Relaxed crystal structures

Ca15ZnO16 (F-43m), relaxed in r2SCAN0:
{"group": "F-43m", "cell": {"a": 11.642}, "sites": [["Zn", "4a", 0, 0, 0], ["Ca", "4b", 0.5, 0.5, 0.5], ["Ca", "4c", 0.25, 0.25, 0.25], ["Ca", "4d", 0.75, 0.75, 0.75], ["Ca", "24f", 0.2412, 0, 0], ["Ca", "24g", -0.0063, 0.25, 0.25], ["O", "16e", 0.1027, 0.1027, 0.1027], ["O", "16e", 0.3608, 0.3608, 0.3608], ["O", "16e", 0.615, 0.615, 0.615], ["O", "16e", 0.8615, 0.8615, 0.8615]]}

Ca15CuO16 (I-4m2), relaxed in r2SCAN0:
{"group": "I-4m2", "cell": {"a": 8.295, "c": 12.084}, "sites": [["Cu", "2a", 0, 0, 0], ["Ca", "2b", 0, 0, 0.5], ["Ca", "2c", 0, 0.5, 0.25], ["Ca", "2d", 0, 0.5, 0.75], ["Ca", "4e", 0, 0, 0.2289], ["Ca", "4f", 0, 0.5, -0.0072], ["Ca", "8g", 0.2439, 0.2439, 0], ["Ca", "8h", 0.7453, 0.2453, 0.25], ["O", "8i", 0, 0.2182, 0.0813], ["O", "8i", 0, 0.7411, 0.3355], ["O", "8i", 0, 0.2504, 0.5876], ["O", "8i", 0, 0.738, 0.8391]]}

Ca15NiO16 (Immm), relaxed in r2SCAN0:
{"group": "Immm", "cell": {"a": 6.708, "b": 9.484, "c": 13.405}, "sites": [["Ca", "2a", 0, 0, 0], ["Ca", "2b", 0, 0.5, 0.5], ["Ca", "2c", 0.5, 0.5, 0], ["Ca", "4i", 0, 0, 0.2503], ["Ca", "4j", 0.5, 0, 0.2517], ["Ca", "16o", 0.2473, 0.2532, 0.1237], ["Ni", "2d", 0.5, 0, 0.5], ["O", "4g", 0, 0.2604, 0], ["O", "4h", 0, 0.2502, 0.5], ["O", "8l", 0, 0.2483, 0.2511], ["O", "8m", 0.247, 0, 0.1251], ["O", "8m", 0.2599, 0, 0.3801]]}

Ca15PdO16 (P42/mmc), relaxed in r2SCAN0:
{"group": "P4_2/mmc", "cell": {"a": 8.267, "c": 11.683}, "sites": [["Pd", "2c", 0, 0.5, 0], ["Ca", "2a", 0, 0, 0], ["Ca", "2b", 0.5, 0.5, 0], ["Ca", "2d", 0, 0.5, 0.5], ["Ca", "2e", 0, 0, 0.25], ["Ca", "2f", 0.5, 0.5, 0.25], ["Ca", "4i", 0, 0.5, 0.246], ["Ca", "8n", 0.2584, 0.2584, 0.25], ["Ca", "8q", 0.2429, 0.271, 0], ["O", "8o", 0, 0.2988, 0.1133], ["O", "8o", 0, 0.2165, 0.368], ["O", "8p", 0.5, 0.2241, 0.126], ["O", "8p", 0.5, 0.2854, 0.3696]]}

Ca15ZnO16 (P42/nmc), relaxed in r2SCAN0:
{"group": "P4_2/nmc", "origin": 1, "cell": {"a": 8.358, "c": 12.948}, "sites": [["Zn", "2a", 0, 0, 0], ["Ca", "2b", 0, 0, 0.5], ["Ca", "4c", 0, 0, 0.2212], ["Ca", "4d", 0, 0.5, -0.1058], ["Ca", "4d", 0, 0.5, 0.1467], ["Ca", "8e", 0.25, 0.25, 0.25], ["Ca", "8f", 0.2423, 0.2423, 0], ["O", "8g", 0, 0.2012, 0.0844], ["O", "8g", 0, 0.2205, 0.3268], ["O", "8g", 0, 0.2879, 0.5468], ["O", "8g", 0, 0.2765, 0.8049]]}

Ca15ZnO16 (I41/amd), relaxed in r2SCAN0:
{"group": "I4_1/amd", "origin": 1, "cell": {"a": 8.255, "c": 23.245}, "sites": [["Zn", "4a", 0, 0, 0], ["Ca", "4b", 0, 0, 0.5], ["Ca", "8e", 0, 0, 0.1195], ["Ca", "8e", 0, 0, 0.251], ["Ca", "8e", 0, 0, 0.3763], ["Ca", "16g", 0.2398, 0.2398, 0], ["Ca", "16f", 0.2621, 0.25, 0.125], ["O", "16h", 0, 0.2023, 0.0548], ["O", "16h", 0, 0.2843, -0.0658], ["O", "16h", 0, 0.2144, -0.1867], ["O", "16h", 0, 0.278, -0.3129]]}

Ca15BeO16 (F-43m), relaxed in r2SCAN0:
{"group": "F-43m", "cell": {"a": 11.686}, "sites": [["Be", "4a", 0, 0, 0], ["Ca", "4b", 0.5, 0.5, 0.5], ["Ca", "4c", 0.25, 0.25, 0.25], ["Ca", "4d", 0.75, 0.75, 0.75], ["Ca", "24f", 0.235, 0, 0], ["Ca", "24g", -0.0113, 0.25, 0.25], ["O", "16e", 0.0875, 0.0875, 0.0875], ["O", "16e", 0.3581, 0.3581, 0.3581], ["O", "16e", 0.6146, 0.6146, 0.6146], ["O", "16e", 0.8586, 0.8586, 0.8586]]}

Ca15AgO16 (C2/m), relaxed in r2SCAN0:
{"group": "C2/m", "cell": {"a": 15.008, "b": 9.495, "c": 6.76, "beta": 115.69}, "sites": [["Ag", "2a", 0, 0, 0], ["Ca", "2b", 0, 0.5, 0], ["Ca", "2c", 0, 0, 0.5], ["Ca", "2d", 0, 0.5, 0.5], ["Ca", "4i", 0.2491, 0, 0.256], ["Ca", "4i", 0.2532, 0, 0.7573], ["Ca", "8j", 0.1243, 0.2483, 0.8753], ["Ca", "8j", 0.1251, 0.2456, 0.3758], ["O", "4g", 0, 0.2464, 0], ["O", "4h", 0, 0.249, 0.5], ["O", "4i", 0.1207, 0, 0.8827], ["O", "4i", 0.1342, 0, 0.4061], ["O", "4i", 0.3759, 0, 0.1274], ["O", "4i", 0.3766, 0, 0.6298], ["O", "8j", 0.2493, 0.2493, 0.2468]]}

Ca15CuO16 (Immm), relaxed in r2SCAN0:
{"group": "Immm", "cell": {"a": 6.68, "b": 9.593, "c": 13.345}, "sites": [["Ca", "2a", 0, 0, 0], ["Ca", "2b", 0, 0.5, 0.5], ["Ca", "2c", 0.5, 0.5, 0], ["Ca", "4i", 0, 0, 0.2503], ["Ca", "4j", 0.5, 0, 0.2522], ["Ca", "16o", 0.2459, 0.2512, 0.1231], ["Cu", "2d", 0.5, 0, 0.5], ["O", "4g", 0, 0.2408, 0], ["O", "4h", 0, 0.2501, 0.5], ["O", "8l", 0, 0.2467, 0.2516], ["O", "8m", 0.2495, 0, 0.1276], ["O", "8m", 0.268, 0, 0.3847]]}

Ca15CuO16 (C2/m), relaxed in r2SCAN0:
{"group": "C2/m", "cell": {"a": 14.93, "b": 9.476, "c": 6.724, "beta": 115.74}, "sites": [["Ca", "2a", 0, 0, 0], ["Ca", "2b", 0, 0.5, 0], ["Ca", "2c", 0, 0, 0.5], ["Ca", "4i", 0.2476, 0, 0.7451], ["Ca", "4i", 0.2517, 0, 0.2457], ["Ca", "8j", 0.1231, 0.2527, 0.3765], ["Ca", "8j", 0.1242, 0.2546, 0.8732], ["Cu", "2d", 0, 0.5, 0.5], ["O", "4g", 0, 0.2504, 0], ["O", "4h", 0, 0.2582, 0.5], ["O", "4i", 0.1243, 0, 0.8701], ["O", "4i", 0.1251, 0, 0.3751], ["O", "4i", 0.3691, 0, 0.1029], ["O", "4i", 0.3902, 0, 0.607], ["O", "8j", 0.2496, 0.251, 0.2523]]}
